Relaxed point defects in NdNi6Ge4 (P-6m2)

Each is one defect in a periodic cell, named by the atoms that it adds and removes. Nearby atoms may have rearranged, and its site needn't be the most stable one. Unless it was free, the lattice is the bulk crystal's, which may come from another functional.

One interstitial Ni atom (Ge24Nd6Ni37), relaxed in r2SCAN with the lattice free:
67
Lattice="6.7769 0.0002 7.6517 -3.3868 5.9246 7.6499 -3.3868 -5.924 7.6502" pbc="T T T"
Nd 0.004 -0.205 3.874
Ni -0.017 2.473 5.647
Ni -2.109 -1.208 5.694
Ge -1.987 1.167 5.714
Ge 0.012 -2.348 5.803
Ni 2.091 -1.202 5.79
Ge 1.951 1.164 5.76
Ni 1.339 -3.197 7.706
Ni -1.241 -3.135 7.654
Ge 3.376 -1.948 7.692
Nd -0.038 0.005 7.668
Ni 3.347 0.451 7.694
Ni -2.113 2.736 7.65
Ni 2.002 2.721 7.677
Ge -0.051 3.911 7.678
Ni -3.419 -3.702 8.503
Ge -1.499 -4.733 9.588
Ge -0.007 -2.308 9.596
Ni -2.149 -1.29 9.581
Ni 2.087 -1.212 9.606
Ni 4.643 -1.219 9.615
Ge -2.008 1.137 9.579
Ge 1.941 1.154 9.587
Ge 4.819 1.191 9.6
Ni -0.04 2.461 9.608
Ge -3.422 3.526 9.593
Ni -1.323 4.706 9.573
Ni -3.424 -3.702 10.683
Ni -0.027 -5.473 11.494
Ni 1.318 -3.203 11.51
Ni -1.241 -3.139 11.549
Ge 3.371 -2.013 11.51
Nd -0.067 0 11.501
Ni 3.349 0.435 11.478
Ni -3.422 0.579 11.521
Ni -4.731 2.737 11.536
Ni -2.089 2.731 11.514
Ni 1.981 2.727 11.482
Ni 4.561 2.79 11.534
Ge -0.056 3.977 11.496
Ge -3.4 -1.698 11.61
Ni 2.058 -1.19 13.314
Ge 1.369 -4.76 13.428
Ge -0.033 -2.284 13.419
Ge 1.934 1.168 13.38
Ni -0.033 2.486 13.419
Ge 3.308 3.576 13.385
Ni 1.229 4.723 13.398
Ni 3.337 -3.451 13.541
Ni -4.734 -1.207 13.492
Ni -2.125 -1.19 13.524
Ge -4.857 1.168 13.471
Ge -2.001 1.168 13.458
Ge 3.333 -1.698 15.228
Ni 1.174 -3.138 15.289
Nd 0.001 0 15.337
Ni 3.355 0.579 15.317
Ni 2.022 2.731 15.324
Nd 3.316 5.72 15.314
Ni -3.416 0.435 15.36
Ge -0.06 -2.308 17.242
Ni -2.154 -1.211 17.232
Ni -0.027 2.461 17.229
Ni 2.082 -1.289 17.257
Ge 1.941 1.137 17.259
Ge -2.007 1.154 17.251
Nd -0.029 0.005 19.169
